Relaxed structures from a DFT study of interstitial H in amorphous In-Zn oxide (In:Zn = 2:1)

They can include metastable forms and reference structures, such as a clean host or a free molecule. Learned potentials proposed many of the starting structures, and made any amorphous part.

A periodic cell (HIn48O96Zn24, charge +1), relaxed in r2SCAN:
169
Lattice="12.9793 0 0 0 12.9793 0 0 0 12.9793" pbc="T T T"
O 10.616 5.129 0.056
In 7.442 1.593 0.279
O 0.458 2.034 0.338
Zn 10.369 3.221 0.413
In 12.552 11.021 0.445
In 4.293 7.631 0.52
O 2.187 6.987 0.642
In 10.311 8.656 0.585
O 10.944 12.546 0.574
O 4.772 5.632 0.704
Zn 7.677 6.783 0.765
O 12.067 7.277 0.771
Zn 7.157 9.935 0.79
O 9.006 10.464 0.802
O 5.355 1.368 0.985
O 8.554 3.123 1.038
O 6.325 8.193 1.037
In 2.771 4.889 1.14
O 3.995 9.654 1.115
Zn 2.001 0.544 1.258
O 7.723 0.126 1.768
In 5.658 12.315 1.765
O 9.318 7.33 1.949
Zn 0.691 7.446 1.874
O 11.509 9.831 1.852
O 0.774 12.061 1.865
In 2.317 10.512 2.012
In 0.358 3.042 2.097
O 11.292 3.669 2.168
In 10.867 5.853 2.177
O 3.502 12.353 2.157
In 9.665 12.056 2.256
O 1.013 5.02 2.36
O 7.25 5.749 2.531
O 2.192 1.964 2.596
Zn 8.209 4.042 2.675
O 6.478 10.578 2.672
In 4.316 2.064 2.824
O 3.902 4.096 2.812
In 5.264 5.619 2.895
O 3.952 7.28 2.94
In 5.113 9.052 2.914
O 1.18 8.993 3.036
O 9.737 1.014 3.439
O 12.19 7.02 3.439
Zn 12.888 12.693 3.516
O 5.511 0.488 3.658
O 12.736 1.729 3.661
In 12.037 9.322 3.73
In 7.6 0.907 3.889
O 9.566 5.23 3.927
In 8.352 7.072 3.91
O 11.339 11.626 3.87
In 10.88 2.628 4.024
O 3.572 10.194 3.989
O 7.468 2.996 4.108
O 8.535 11.79 4.064
Zn 3.445 12.355 4.112
Zn 2.608 8.201 4.258
O 6.478 8.193 4.316
In 0.46 5.647 4.403
O 9.207 8.897 4.645
In 7.474 10.122 4.555
In 1.504 2.027 4.841
O 1.402 12.838 4.796
O 3.658 2.135 4.911
O 5.474 5.039 4.941
O 11.923 4.244 5.03
In 10.071 12.539 5.313
O 1.663 4.217 5.358
Zn 7.324 4.342 5.459
O 1.417 7.169 5.593
In 3.735 4.133 5.679
O 3.941 8.19 5.829
O 12.02 9.317 5.755
O 10.705 1.523 5.923
O 7.677 6.276 5.874
O 8.036 0.587 6.041
In 10.323 5.106 6.019
In 5.609 6.921 5.991
In 4.088 10.254 6.119
O 3.626 12.314 6.053
O 6.271 10.664 6.207
Zn 4.285 1.184 6.456
In 10.101 9.142 6.529
Zn 0.497 8.594 6.723
In 1.504 12.11 6.763
O 0.784 2.222 6.916
O 8.711 3.982 6.93
O 10.172 7.008 6.854
O 9.901 11.229 6.944
Zn 2.8 7.07 7.024
O 1.9 10.047 6.997
O 4.09 5.644 7.13
Zn 6.806 12.488 7.054
Zn 0.599 4.259 7.164
Zn 12.081 1.382 7.275
In 9.089 1.963 7.254
O 3.591 2.855 7.438
Zn 8.109 7.093 7.61
O 12.632 12.541 7.636
O 11.742 4.723 7.816
O 5.399 0.644 7.879
O 6.059 7.582 7.931
O 8.466 9.099 7.998
In 6.419 9.671 8.243
O 4.385 10.39 8.265
O 0.009 7.728 8.416
In 2.023 2.046 8.645
O 2.308 12.927 8.614
O 10.793 1.899 8.662
O 1.768 4.841 8.693
In 11.135 6.658 8.675
O 6.166 3.836 8.805
O 7.066 11.604 8.827
O 8.095 1.241 8.927
In 4.011 4.377 8.88
Zn 7.986 4.482 8.863
O 2.931 7.767 8.9
In 9.148 11.246 8.854
In 2.469 9.8 9.084
In 4.265 12.327 9.165
O 8.708 6.33 9.348
Zn 1.324 6.586 9.349
In 6.207 1.892 9.471
O 10.539 8.565 9.469
In 11.573 3.537 9.716
In 12.604 12.377 9.661
O 0.62 10.483 9.769
In 4.877 7.503 9.867
O 0.401 2.326 10.021
O 10.504 12.373 10.098
O 3.404 2.531 10.204
O 9.252 3.695 10.171
In 8.528 8.418 10.327
O 6.424 8.826 10.274
In 9.508 1.471 10.431
In 12.307 9.012 10.355
O 11.403 5.525 10.452
O 4.479 5.587 10.523
O 5.432 0.256 10.651
O 3.357 11.034 10.672
O 8.511 10.535 10.77
Zn 6.931 11.9 11.048
O 0.614 7.465 11.073
In 9.241 5.454 11.412
O 6.261 2.65 11.64
H 1.755 5.225 11.649
O 3.834 8.403 11.581
In 1.695 2.604 11.699
Zn 1.936 11.819 11.711
O 0.067 12.485 11.675
O 8.334 0.3 11.796
O 10.933 2.277 11.766
In 5.553 4.597 12.021
O 11.336 9.935 12.029
In 4.426 1.558 12.062
O 1.104 4.707 12.147
O 9.215 7.57 12.094
Zn 4.511 10.226 12.096
In 9.779 11.553 12.052
In 12.412 6.011 12.2
Zn 1.898 8.402 12.207
O 7.346 5.571 12.256
O 2.606 0.592 12.357
Zn 12.044 0.935 12.583
O 6.024 11.249 12.745
O 3.426 3.4 12.769
O 1.476 10.181 12.921

A periodic cell (HIn48O96Zn24, charge +1), relaxed in HSE06:
169
Lattice="12.9793 0 0 0 12.9793 0 0 0 12.9793" pbc="T T T"
O 10.602 5.14 0.062
In 7.406 1.58 0.258
O 0.415 2.019 0.353
Zn 10.323 3.235 0.405
In 12.549 11.012 0.442
In 4.288 7.602 0.542
In 10.301 8.667 0.571
O 10.939 12.505 0.554
O 4.763 5.599 0.69
O 2.189 6.965 0.67
Zn 7.675 6.802 0.783
O 12.051 7.29 0.752
Zn 7.12 9.959 0.799
O 8.988 10.458 0.787
O 5.322 1.344 0.946
O 8.505 3.101 1.032
O 6.304 8.196 1.055
O 3.974 9.629 1.127
Zn 1.967 0.562 1.244
In 2.759 4.863 1.168
O 7.747 0.124 1.741
O 11.496 9.833 1.843
In 5.68 12.37 1.829
O 9.301 7.357 1.927
Zn 0.678 7.453 1.872
O 0.779 12.053 1.87
In 2.32 10.516 1.988
In 0.277 3.024 2.108
O 11.213 3.677 2.198
In 10.872 5.899 2.182
In 9.669 12.003 2.234
O 3.523 12.383 2.236
O 1.009 4.952 2.374
O 2.14 1.955 2.607
O 7.254 5.723 2.558
Zn 8.301 4.092 2.652
O 6.431 10.601 2.691
In 4.248 2.032 2.807
O 3.919 4.075 2.814
In 5.271 5.594 2.896
O 3.977 7.251 2.945
In 5.095 9.049 2.917
O 1.18 9.022 3.017
O 9.85 0.879 3.394
O 12.259 7.012 3.4
Zn 12.856 12.726 3.506
O 5.674 0.708 3.618
O 12.689 1.752 3.691
In 12.085 9.371 3.719
In 7.736 0.937 3.857
In 8.345 7.119 3.908
O 11.393 11.558 3.907
In 10.775 2.613 4.043
O 9.635 5.427 3.951
O 3.535 10.156 3.998
O 8.556 11.759 4.047
Zn 3.213 12.301 4.138
O 8.188 3.005 4.248
Zn 2.601 8.2 4.263
O 6.464 8.195 4.298
In 0.454 5.616 4.398
In 7.444 10.135 4.555
O 9.152 8.919 4.678
O 1.34 12.851 4.845
In 1.453 2.051 4.859
O 3.602 2.096 4.908
O 5.551 4.915 4.924
O 11.895 4.232 5.021
In 10.097 12.482 5.301
O 1.676 4.216 5.361
Zn 7.429 4.359 5.443
O 1.426 7.149 5.583
In 3.756 4.084 5.665
O 12 9.241 5.731
O 3.963 8.173 5.826
O 10.702 1.464 5.919
O 7.663 6.297 5.875
O 8.053 0.572 6.021
In 10.345 5.14 6.018
In 5.615 6.884 5.978
O 3.596 12.278 6.033
In 4.092 10.233 6.116
O 6.257 10.66 6.2
Zn 4.24 1.149 6.458
In 10.093 9.133 6.519
Zn 0.491 8.573 6.714
In 1.501 12.103 6.8
O 0.781 2.237 6.943
O 10.16 7.014 6.884
O 8.763 4.004 6.971
Zn 2.823 7.04 7.015
O 1.892 10.047 7.001
O 9.934 11.209 6.956
Zn 6.804 12.495 7.036
O 4.126 5.616 7.069
In 9.092 1.967 7.213
Zn 0.635 4.275 7.193
Zn 12.075 1.384 7.286
O 3.588 2.849 7.442
Zn 8.097 7.1 7.622
O 12.653 12.554 7.674
O 11.772 4.754 7.822
O 5.39 0.631 7.865
O 6.046 7.598 7.909
O 8.468 9.114 8.011
In 6.417 9.672 8.234
O 4.385 10.395 8.253
O 0.02 7.729 8.424
O 2.35 12.95 8.593
O 10.778 1.924 8.656
In 2.021 2.05 8.666
O 1.836 4.904 8.662
In 11.157 6.673 8.673
O 6.163 3.821 8.815
In 9.131 11.224 8.842
O 7.07 11.605 8.807
O 8.09 1.301 8.904
In 4.028 4.38 8.861
Zn 7.996 4.468 8.871
O 2.954 7.78 8.894
In 2.472 9.798 9.069
In 4.276 12.317 9.161
O 8.666 6.342 9.368
Zn 1.344 6.614 9.37
In 6.193 1.883 9.451
O 10.55 8.555 9.479
In 11.549 3.563 9.696
In 12.543 12.295 9.665
O 0.615 10.452 9.761
In 4.885 7.513 9.863
O 0.403 2.428 10.019
O 10.47 12.362 10.08
O 3.376 2.559 10.218
O 9.265 3.717 10.194
In 8.528 8.424 10.316
O 6.425 8.825 10.251
In 9.495 1.487 10.411
O 11.392 5.543 10.447
In 12.306 8.995 10.37
O 4.535 5.59 10.492
O 5.412 0.278 10.636
O 3.351 11.019 10.655
O 8.503 10.535 10.762
O 0.612 7.469 11.091
Zn 6.919 11.911 11.065
In 9.247 5.489 11.403
O 6.22 2.67 11.643
O 3.849 8.374 11.607
O 0.054 12.479 11.646
In 1.646 2.623 11.718
H 1.716 5.238 11.693
Zn 1.929 11.824 11.688
O 8.321 0.314 11.773
O 10.893 2.254 11.776
In 4.385 1.586 12.044
In 5.603 4.631 11.999
O 11.337 9.944 12.02
In 9.762 11.549 12.039
O 9.23 7.592 12.07
Zn 4.501 10.211 12.104
O 1.051 4.718 12.158
In 12.383 6.017 12.198
Zn 1.91 8.39 12.228
O 7.375 5.585 12.279
O 2.584 0.59 12.354
Zn 12.018 0.918 12.565
O 3.328 3.362 12.814
O 6.001 11.256 12.752
O 1.471 10.186 12.919

A periodic cell (HIn48O96Zn24, charge +1), relaxed in r2SCAN:
169
Lattice="12.9793 0 0 0 12.9793 0 0 0 12.9793" pbc="T T T"
O 10.634 5.154 0.056
In 7.422 1.578 0.284
Zn 10.335 3.274 0.431
In 4.33 7.616 0.466
In 10.362 8.623 0.534
In 12.564 10.967 0.469
O 0.333 1.672 0.604
O 4.788 5.589 0.556
O 2.219 7.002 0.575
O 10.903 12.438 0.606
O 12.114 7.218 0.812
Zn 7.152 9.909 0.804
O 8.998 10.411 0.762
O 5.291 1.373 0.898
Zn 7.683 6.773 0.867
In 2.68 4.96 1.01
O 6.325 8.171 1.042
O 8.525 3.12 1.05
O 3.994 9.628 1.108
Zn 1.92 0.494 1.322
In 5.621 12.296 1.734
O 7.682 0.108 1.766
Zn 0.741 7.376 1.887
O 9.301 7.35 1.908
O 11.498 9.78 1.865
O 0.759 11.955 1.932
In 0.362 3.192 2.011
In 2.307 10.448 2.036
O 3.466 12.333 2.124
O 11.287 3.706 2.195
In 10.867 5.874 2.162
In 9.622 12.004 2.258
O 2.189 2.026 2.531
O 3.875 4.07 2.543
O 1.028 5.207 2.495
O 7.213 5.743 2.551
Zn 8.187 4.033 2.692
O 6.468 10.559 2.669
In 4.31 2.059 2.781
In 5.215 5.574 2.824
O 3.951 7.26 2.896
In 5.106 9.031 2.912
O 1.159 8.903 3.047
O 9.695 1.02 3.437
Zn 12.852 12.68 3.53
O 5.47 0.461 3.613
O 12.758 1.751 3.602
O 11.993 7.034 3.588
In 11.954 9.255 3.774
In 7.563 0.902 3.873
O 9.52 5.212 3.859
In 8.355 7.083 3.912
O 11.289 11.616 3.857
In 10.908 2.578 4.005
O 7.302 2.982 4.047
O 3.554 10.183 3.972
O 8.496 11.784 4.059
Zn 3.464 12.334 4.088
Zn 2.605 8.172 4.253
O 6.484 8.166 4.31
In 0.41 5.743 4.452
In 7.486 10.085 4.555
In 1.533 1.982 4.745
O 9.231 8.885 4.717
O 3.663 2.186 4.85
O 1.389 12.817 4.791
O 5.368 5.037 4.885
O 11.861 4.239 5.089
O 1.565 4.174 5.307
In 10.039 12.521 5.304
Zn 7.205 4.27 5.454
O 1.425 7.194 5.616
In 3.623 4.178 5.684
O 7.668 6.19 5.844
O 3.935 8.194 5.807
O 12.023 9.363 5.817
O 10.744 1.474 5.929
In 10.171 5.144 5.922
O 8.015 0.603 6.021
In 5.588 6.902 5.957
O 3.636 12.333 6.03
In 4.042 10.254 6.124
O 6.223 10.637 6.144
Zn 4.245 1.235 6.436
Zn 0.107 3.921 6.716
In 10.137 9.179 6.681
O 10.223 6.987 6.808
Zn 0.499 8.613 6.776
In 1.544 12.182 6.805
O 0.802 2.105 6.911
O 8.7 3.916 6.856
Zn 6.714 12.455 6.915
O 1.91 10.079 7.036
O 9.825 11.297 6.995
O 4.057 5.671 7.119
Zn 2.8 7.133 7.061
Zn 12.091 1.243 7.324
In 9.116 1.933 7.254
O 3.615 2.905 7.366
Zn 8.105 7.05 7.562
O 12.635 12.422 7.681
O 5.409 0.647 7.803
O 11.708 4.64 7.828
O 6.048 7.558 7.892
O 8.421 8.989 7.927
In 6.431 9.662 8.198
O 4.383 10.398 8.27
O 0.177 7.543 8.411
O 2.339 0.107 8.609
O 6.346 3.779 8.645
In 11.238 6.605 8.602
O 10.811 1.887 8.666
In 2.098 2.293 8.717
O 6.975 11.607 8.711
In 4.245 4.382 8.842
Zn 8.109 4.487 8.815
In 9.036 11.739 8.844
O 8.175 1.086 8.947
O 2.981 7.738 8.941
In 2.504 9.774 9.121
In 4.264 12.371 9.137
O 2.096 4.608 9.211
O 10.681 8.627 9.187
O 8.847 6.308 9.268
In 6.184 1.858 9.402
Zn 1.462 6.395 9.433
In 11.605 3.527 9.707
In 12.628 12.277 9.703
O 0.644 10.391 9.817
In 4.952 7.524 9.858
O 3.958 2.392 9.969
O 0.426 2.318 10.064
In 8.664 8.532 10.138
O 9.324 3.713 10.175
O 6.523 8.825 10.23
O 10.549 12.472 10.168
In 12.327 8.894 10.364
In 9.522 1.54 10.5
O 11.561 5.511 10.456
O 4.797 5.57 10.49
O 5.518 0.187 10.642
O 8.525 10.642 10.641
O 3.354 11.095 10.683
O 0.648 7.387 11.114
Zn 6.934 11.869 11.1
In 9.426 5.576 11.336
H 3.314 4.01 11.54
O 3.869 8.43 11.545
O 6.352 2.668 11.638
Zn 1.945 11.86 11.745
O 0.073 12.482 11.708
O 8.37 0.306 11.829
O 10.983 2.303 11.822
O 9.537 7.68 11.82
In 4.438 1.56 11.922
In 1.32 2.459 11.922
In 5.899 4.667 11.989
O 11.38 9.931 11.991
In 9.783 11.507 12.029
Zn 4.476 10.255 12.108
Zn 1.918 8.419 12.166
O 2.577 0.702 12.346
O 7.585 5.711 12.273
In 12.574 5.876 12.283
O 3.288 3.494 12.367
Zn 11.885 0.833 12.652
O 6.018 11.224 12.77
O 0.831 4.311 12.916
O 1.504 10.18 12.919

A periodic cell (HIn48O96Zn24, charge +1), relaxed in HSE06:
169
Lattice="12.9793 0 0 0 12.9793 0 0 0 12.9793" pbc="T T T"
O 10.649 5.108 0.067
In 7.413 1.569 0.255
Zn 10.322 3.234 0.438
In 4.362 7.61 0.429
O 4.792 5.594 0.531
In 12.558 10.966 0.496
O 0.312 1.679 0.6
O 2.262 6.98 0.554
In 10.366 8.618 0.589
O 10.898 12.419 0.603
Zn 7.707 6.785 0.822
O 12.12 7.178 0.826
Zn 7.154 9.944 0.781
O 9.017 10.413 0.817
O 5.284 1.355 0.884
O 8.509 3.091 1.047
In 2.707 4.946 0.987
O 6.34 8.184 1.008
O 3.988 9.605 1.085
Zn 1.922 0.495 1.326
In 5.628 12.315 1.718
O 7.684 0.128 1.756
Zn 0.788 7.297 1.857
O 9.317 7.319 1.932
O 11.544 9.751 1.887
O 0.771 11.943 1.941
In 0.37 3.193 2.01
In 2.321 10.44 2.01
O 3.474 12.312 2.113
O 11.3 3.704 2.215
In 10.861 5.846 2.173
In 9.616 12.048 2.273
O 2.196 2.024 2.529
O 3.918 4.053 2.488
O 1.078 5.189 2.505
O 7.2 5.744 2.525
Zn 8.153 4.017 2.681
O 6.437 10.575 2.652
In 4.307 2.06 2.783
In 5.212 5.574 2.814
O 3.971 7.257 2.889
In 5.104 9.029 2.872
O 1.205 8.86 3
O 9.662 1.09 3.453
Zn 12.854 12.703 3.533
O 5.474 0.484 3.589
O 12.78 1.793 3.618
O 12.02 6.976 3.587
In 12.099 9.146 3.715
O 11.246 11.718 3.812
In 7.553 0.927 3.876
O 9.501 5.212 3.882
In 8.309 7.068 3.883
In 10.928 2.591 4.03
O 3.561 10.17 3.965
O 7.262 2.995 4.053
O 8.468 11.811 4.056
Zn 3.451 12.32 4.072
Zn 2.649 8.179 4.253
O 6.459 8.188 4.286
In 0.447 5.722 4.454
In 7.437 10.122 4.53
O 9.136 8.876 4.66
In 1.538 2.004 4.765
O 1.378 12.849 4.813
O 3.656 2.198 4.857
O 5.352 5.067 4.875
O 11.859 4.271 5.114
O 1.586 4.184 5.33
In 10.016 12.553 5.293
Zn 7.214 4.3 5.449
O 1.44 7.205 5.598
In 3.644 4.179 5.706
O 12.04 9.306 5.729
O 7.661 6.229 5.845
O 3.957 8.23 5.826
O 10.751 1.483 5.944
In 10.165 5.171 5.934
In 5.597 6.93 5.943
O 8.056 0.611 6.027
O 3.633 12.323 6.005
In 4.087 10.277 6.131
O 6.264 10.658 6.189
Zn 4.24 1.221 6.446
In 10.114 9.146 6.484
Zn 0.089 3.951 6.746
O 10.194 7.016 6.837
Zn 0.498 8.62 6.777
In 1.558 12.191 6.803
O 0.785 2.143 6.93
O 8.706 3.938 6.856
O 9.924 11.222 6.91
Zn 2.815 7.146 7.043
O 1.919 10.098 7.047
Zn 6.821 12.497 7.034
O 4.082 5.699 7.106
Zn 12.095 1.228 7.339
In 9.123 1.951 7.26
O 3.64 2.914 7.376
Zn 8.108 7.105 7.587
O 12.672 12.422 7.703
O 5.412 0.629 7.817
O 11.665 4.672 7.848
O 6.089 7.621 7.858
O 8.508 9.104 7.987
In 6.453 9.701 8.221
O 4.411 10.439 8.282
O 0.14 7.557 8.405
O 2.364 0.167 8.556
In 11.212 6.633 8.636
O 10.809 1.857 8.69
In 2.085 2.341 8.711
O 6.292 3.871 8.694
In 4.217 4.433 8.836
Zn 8.103 4.462 8.84
In 9.198 11.201 8.827
O 7.158 11.612 8.775
O 8.068 1.372 8.945
O 2.977 7.77 8.925
O 2.084 4.654 9.107
In 2.509 9.796 9.107
In 4.226 12.406 9.142
O 8.804 6.335 9.3
In 6.104 1.931 9.394
Zn 1.44 6.426 9.427
O 10.647 8.571 9.381
In 11.557 3.534 9.713
In 12.565 12.187 9.697
In 4.932 7.538 9.831
O 0.628 10.349 9.813
O 3.92 2.435 9.986
O 0.435 2.429 10.081
O 10.495 12.322 10.102
O 9.358 3.734 10.179
O 6.507 8.799 10.21
In 8.612 8.411 10.261
In 9.491 1.465 10.433
In 12.337 8.873 10.441
O 11.555 5.52 10.475
O 4.756 5.609 10.496
O 5.484 0.209 10.62
O 8.532 10.504 10.743
O 3.323 11.105 10.664
Zn 6.963 11.903 11.013
O 0.657 7.369 11.135
In 9.431 5.53 11.373
H 3.323 3.956 11.526
O 3.881 8.444 11.531
O 6.307 2.675 11.653
Zn 1.917 11.863 11.739
O 0.046 12.473 11.671
O 8.365 0.276 11.806
O 10.903 2.23 11.808
In 4.422 1.551 11.926
In 1.308 2.46 11.933
In 5.877 4.673 11.955
O 9.438 7.616 11.973
O 11.383 9.907 12.049
Zn 4.485 10.271 12.088
In 9.766 11.477 12.056
Zn 1.941 8.415 12.174
O 2.557 0.703 12.342
O 7.577 5.657 12.264
In 12.566 5.85 12.293
O 3.27 3.475 12.367
Zn 11.877 0.817 12.638
O 6.026 11.246 12.736
O 0.839 4.311 12.933
O 1.49 10.184 12.918

A periodic cell (HIn48O96Zn24, charge +1), relaxed in r2SCAN:
169
Lattice="12.9793 0 0 0 12.9793 0 0 0 12.9793" pbc="T T T"
O 10.562 5.174 0.092
In 7.425 1.585 0.246
Zn 10.354 3.261 0.405
In 12.566 11.017 0.44
O 0.357 1.746 0.536
In 4.287 7.643 0.518
O 10.935 12.484 0.547
O 4.723 5.613 0.646
In 10.344 8.669 0.573
Zn 7.739 6.847 0.705
O 2.191 7.026 0.682
O 12.089 7.283 0.79
Zn 7.13 9.941 0.807
O 8.983 10.439 0.782
O 5.326 1.367 0.916
O 8.546 3.089 1.033
In 2.683 4.925 1.093
O 6.309 8.181 1.063
O 3.998 9.675 1.125
Zn 1.91 0.564 1.281
O 7.763 0.12 1.736
In 5.696 12.371 1.818
O 9.328 7.418 1.948
O 11.469 9.892 1.875
O 0.785 12.019 1.915
In 0.284 3.193 2.014
Zn 0.697 7.38 1.958
In 2.314 10.503 2
O 11.212 3.736 2.208
In 10.876 5.939 2.198
O 3.521 12.452 2.228
In 9.727 11.939 2.254
O 7.367 5.739 2.449
O 2.16 2.079 2.541
Zn 8.359 4.098 2.64
O 1.085 5.103 2.58
In 4.255 2.02 2.731
In 5.376 5.664 2.73
O 6.457 10.605 2.699
O 3.942 4.147 2.851
O 4.001 7.262 2.945
In 5.104 9.067 2.928
O 1.191 8.989 3.045
O 9.91 0.852 3.388
O 12.193 7.073 3.495
Zn 12.832 12.787 3.49
O 5.691 0.73 3.63
O 12.709 1.812 3.628
In 7.777 0.933 3.827
In 12.075 9.356 3.756
In 8.395 7.139 3.902
O 11.437 11.558 3.945
In 10.78 2.629 4.038
O 9.656 5.423 3.973
O 3.529 10.187 3.984
O 8.586 11.762 4.055
Zn 3.194 12.302 4.118
O 8.3 3.001 4.239
Zn 2.603 8.19 4.267
O 6.506 8.194 4.286
In 0.418 5.66 4.512
In 7.484 10.136 4.567
O 9.223 8.939 4.69
In 1.438 2.089 4.816
O 5.735 4.987 4.758
O 1.343 12.903 4.826
O 3.63 2.165 4.856
O 11.934 4.21 5.09
In 3.802 4.277 5.104
In 10.133 12.501 5.319
O 1.715 4.195 5.425
Zn 7.522 4.373 5.42
O 1.438 7.164 5.631
O 3.977 8.167 5.803
O 12.055 9.292 5.798
O 10.743 1.493 5.939
O 7.737 6.318 5.887
In 5.668 6.891 5.928
O 8.076 0.58 6.009
In 10.369 5.155 6.038
O 3.592 12.294 6.013
In 4.075 10.233 6.11
O 6.251 10.666 6.185
Zn 4.339 1.138 6.288
In 10.139 9.141 6.564
O 4.128 5.529 6.828
Zn 0.517 8.574 6.783
In 1.504 12.13 6.794
H 2.731 3.162 6.862
O 10.217 7.023 6.917
O 0.854 2.229 7.047
O 8.8 4.012 6.973
Zn 2.859 6.996 7.01
O 1.911 10.06 7.005
O 9.932 11.226 6.971
Zn 6.813 12.516 7.011
In 9.109 1.968 7.231
Zn 12.115 1.412 7.303
Zn 0.622 4.255 7.265
O 3.472 2.799 7.371
Zn 8.131 7.095 7.632
O 12.634 12.547 7.648
O 5.368 0.669 7.789
O 11.789 4.725 7.883
O 6.058 7.559 7.897
O 8.48 9.107 8.023
In 6.421 9.658 8.203
O 4.391 10.376 8.249
O 0.06 7.688 8.48
O 6.209 3.844 8.62
O 1.93 4.895 8.625
O 10.819 1.903 8.697
In 4.121 4.426 8.714
In 11.17 6.641 8.733
O 2.333 12.893 8.655
Zn 8.014 4.484 8.847
In 9.096 11.265 8.841
O 7.028 11.615 8.768
O 8.053 1.306 8.9
In 2.073 1.98 8.858
O 2.983 7.746 8.865
In 2.492 9.781 9.086
In 4.322 12.31 9.134
In 6.113 1.933 9.425
O 8.729 6.338 9.371
Zn 1.407 6.56 9.426
O 10.563 8.546 9.51
In 12.521 12.217 9.641
In 11.551 3.545 9.774
O 0.622 10.399 9.772
In 4.904 7.524 9.871
O 3.821 2.478 9.979
O 10.458 12.363 10.089
O 0.515 2.538 10.158
O 9.259 3.718 10.185
O 6.432 8.849 10.246
In 8.534 8.431 10.321
In 9.464 1.495 10.414
O 4.574 5.577 10.406
In 12.344 8.912 10.41
O 11.459 5.522 10.53
O 5.462 0.226 10.633
O 3.361 11.042 10.664
O 8.468 10.55 10.757
O 0.661 7.375 11.133
Zn 6.916 11.904 11.081
In 9.248 5.483 11.424
O 6.285 2.662 11.607
O 3.837 8.412 11.581
O 0.048 12.47 11.622
Zn 1.933 11.867 11.667
O 8.342 0.3 11.782
O 10.93 2.294 11.755
In 4.399 1.59 11.977
In 1.519 2.655 11.982
In 5.556 4.603 11.96
O 11.354 9.922 12.021
In 9.753 11.532 12.041
O 9.165 7.604 12.12
Zn 4.495 10.254 12.104
O 7.332 5.595 12.234
Zn 1.894 8.403 12.236
O 2.566 0.653 12.33
In 12.51 5.897 12.306
Zn 11.954 0.881 12.545
O 3.394 3.417 12.677
O 6.011 11.258 12.778
O 1.491 10.205 12.904
O 0.807 4.407 12.957
